Relaxed structures from a DFT study of Ta on Nb's site at the 1/2⟨111⟩ edge dislocation in Nb (Im-3m)

They can include metastable forms and reference structures, such as a clean host or a free molecule. Learned potentials proposed many of the starting structures, and made any amorphous part.

The defect in the perfect supercell (Nb215Ta), relaxed in PBEsol with the first 40 atoms held:
216
Lattice="22.6749 0 0 11.3375 20.8283 4.0084 0 0 8.0168" pbc="T T T"
Nb 14.172 0 0
Nb 15.117 0 2.672
Nb 15.117 9.257 2.672
Nb 9.448 13.886 2.672
Nb 12.282 13.886 2.672
Nb 15.117 13.886 2.672
Nb 17.951 13.886 2.672
Nb 14.172 2.314 4.008
Nb 14.172 6.943 4.008
Nb 14.172 11.571 4.008
Nb 22.675 16.2 4.008
Nb 25.509 16.2 4.008
Nb 28.344 16.2 4.008
Nb 13.227 0 5.345
Nb 13.227 9.257 5.345
Nb 10.393 13.886 5.345
Nb 13.227 13.886 5.345
Nb 16.061 13.886 5.345
Nb 18.896 13.886 5.345
Nb 24.565 18.514 5.345
Nb 27.399 18.514 5.345
Nb 12.282 11.571 6.681
Nb 15.117 11.571 6.681
Nb 20.785 16.2 6.681
Nb 23.62 16.2 6.681
Nb 26.454 16.2 6.681
Nb 29.288 16.2 6.681
Nb 14.172 9.257 8.017
Nb 11.338 13.886 8.017
Nb 14.172 13.886 8.017
Nb 17.006 13.886 8.017
Nb 25.509 18.514 8.017
Nb 13.227 11.571 9.353
Nb 16.061 11.571 9.353
Nb 21.73 16.2 9.353
Nb 24.565 16.2 9.353
Nb 27.399 16.2 9.353
Nb 30.233 16.2 9.353
Nb 23.62 18.514 10.689
Nb 26.454 18.514 10.689
Nb 2.834 -0.001 -0.001
Nb 5.67 0.001 0.002
Nb 8.504 0 0
Nb 11.338 0 0.001
Nb 17.006 0 0
Nb 19.84 -0.001 0
Nb 1.886 2.307 1.339
Nb 4.714 2.324 1.331
Nb 7.556 2.313 1.338
Nb 10.393 2.315 1.336
Nb 13.227 2.314 1.336
Nb 16.062 2.314 1.336
Nb 18.895 2.313 1.335
Nb 21.728 2.314 1.335
Nb 7.556 6.943 1.338
Nb 10.393 6.943 1.336
Nb 13.227 6.943 1.336
Nb 16.061 6.943 1.336
Nb 24.561 6.948 1.34
Nb 3.781 0.001 2.671
Nb 6.613 0.001 2.672
Nb 9.447 0.001 2.672
Nb 12.283 0 2.673
Nb 17.951 0 2.672
Nb 20.785 0 2.673
Nb 3.782 4.628 2.682
Nb 6.614 4.629 2.676
Nb 9.448 4.628 2.674
Nb 12.283 4.629 2.672
Nb 15.117 4.629 2.672
Nb 17.951 4.629 2.672
Nb 20.786 4.629 2.672
Nb 23.627 4.629 2.657
Nb 6.613 9.256 2.671
Nb 9.447 9.257 2.672
Nb 12.283 9.257 2.672
Nb 17.951 9.258 2.672
Nb 20.785 9.257 2.673
Nb 23.619 9.26 2.674
Nb 26.455 9.256 2.671
Nb 20.785 13.886 2.672
Nb 23.62 13.886 2.672
Nb 26.454 13.886 2.673
Nb 29.289 13.885 2.672
Nb 2.834 2.312 4.009
Nb 5.668 2.316 4.008
Nb 8.504 2.315 4.009
Nb 11.338 2.314 4.008
Nb 17.006 2.314 4.008
Nb 19.84 2.314 4.008
Nb 22.675 2.316 4.009
Nb 5.668 6.942 4.008
Nb 8.504 6.943 4.009
Nb 11.338 6.943 4.008
Nb 17.006 6.943 4.008
Nb 19.84 6.943 4.008
Nb 22.675 6.942 4.01
Nb 25.509 6.944 4.008
Nb 8.504 11.572 4.008
Nb 11.338 11.571 4.008
Nb 17.006 11.572 4.009
Nb 19.84 11.572 4.008
Nb 22.675 11.571 4.009
Nb 25.509 11.572 4.008
Nb 28.343 11.571 4.007
Nb 11.337 16.2 4.008
Nb 14.172 16.2 4.008
Nb 17.007 16.2 4.009
Nb 19.841 16.2 4.008
Nb 31.178 16.2 4.008
Nb 1.888 0.001 5.345
Nb 7.559 0.001 5.344
Nb 10.393 0 5.345
Nb 16.061 0 5.345
Nb 18.896 0.001 5.345
Nb 21.73 0.001 5.345
Nb 7.557 4.629 5.345
Nb 10.393 4.629 5.345
Nb 13.227 4.629 5.344
Nb 16.061 4.629 5.344
Nb 18.896 4.629 5.343
Nb 21.729 4.629 5.341
Nb 24.561 4.629 5.336
Nb 7.558 9.257 5.344
Nb 10.393 9.257 5.345
Nb 16.061 9.257 5.344
Nb 18.896 9.257 5.345
Nb 21.731 9.257 5.346
Nb 24.563 9.256 5.346
Nb 27.4 9.26 5.343
Nb 7.558 13.886 5.345
Nb 21.73 13.886 5.345
Nb 24.565 13.886 5.344
Nb 27.399 13.886 5.345
Nb 10.392 18.513 5.345
Nb 13.227 18.514 5.344
Nb 16.062 18.514 5.344
Nb 18.895 18.515 5.344
Nb 21.73 18.514 5.345
Nb 30.233 18.514 5.345
Nb 4.716 4.628 5.361
Nb 3.781 2.308 6.678
Nb 6.615 2.314 6.682
Nb 9.449 2.314 6.681
Nb 12.283 2.314 6.681
Nb 15.117 2.314 6.68
Nb 17.95 2.314 6.68
Nb 20.787 2.314 6.679
Nb 23.628 2.325 6.686
Nb 3.782 6.949 6.678
Nb 6.616 6.944 6.682
Nb 9.449 6.944 6.681
Nb 12.282 6.943 6.681
Nb 15.117 6.943 6.68
Nb 17.951 6.943 6.681
Nb 20.787 6.944 6.679
Nb 23.629 6.932 6.688
Nb 6.614 11.572 6.68
Nb 9.448 11.572 6.681
Nb 17.951 11.572 6.681
Nb 20.786 11.571 6.681
Nb 23.62 11.572 6.681
Nb 26.455 11.572 6.68
Nb 9.448 16.2 6.681
Nb 12.283 16.2 6.68
Nb 15.117 16.2 6.681
Nb 17.951 16.2 6.681
Nb 12.281 20.826 6.681
Nb -0.001 0.001 8.015
Ta 2.834 4.627 8.017
Nb 5.677 4.628 8.02
Nb 8.506 4.628 8.017
Nb 11.338 4.629 8.017
Nb 14.172 4.628 8.017
Nb 17.006 4.629 8.016
Nb 19.837 4.628 8.016
Nb 22.666 4.629 8.014
Nb 5.669 9.256 8.018
Nb 8.504 9.258 8.017
Nb 11.337 9.257 8.017
Nb 17.006 9.257 8.016
Nb 19.84 9.258 8.017
Nb 22.675 9.256 8.016
Nb 25.509 9.258 8.018
Nb 8.503 13.886 8.017
Nb 19.84 13.886 8.017
Nb 22.675 13.886 8.017
Nb 25.51 13.886 8.017
Nb 28.344 13.886 8.017
Nb 11.338 18.515 8.017
Nb 14.172 18.514 8.017
Nb 17.007 18.515 8.016
Nb 19.841 18.514 8.017
Nb 22.675 18.514 8.017
Nb 28.343 18.514 8.017
Nb 31.177 18.514 8.017
Nb 4.715 6.932 9.347
Nb 18.895 6.944 9.352
Nb 21.728 6.944 9.352
Nb 7.558 11.57 9.353
Nb 10.392 11.571 9.353
Nb 18.896 11.572 9.353
Nb 21.73 11.572 9.353
Nb 24.564 11.572 9.353
Nb 27.399 11.571 9.352
Nb 10.393 16.2 9.353
Nb 13.227 16.2 9.353
Nb 16.061 16.2 9.353
Nb 18.895 16.201 9.353
Nb 16.063 20.826 9.352
Nb 12.282 18.514 10.689
Nb 15.117 18.514 10.689
Nb 17.952 18.514 10.689
Nb 20.786 18.514 10.689
Nb 29.288 18.514 10.689
Nb 32.123 18.515 10.689
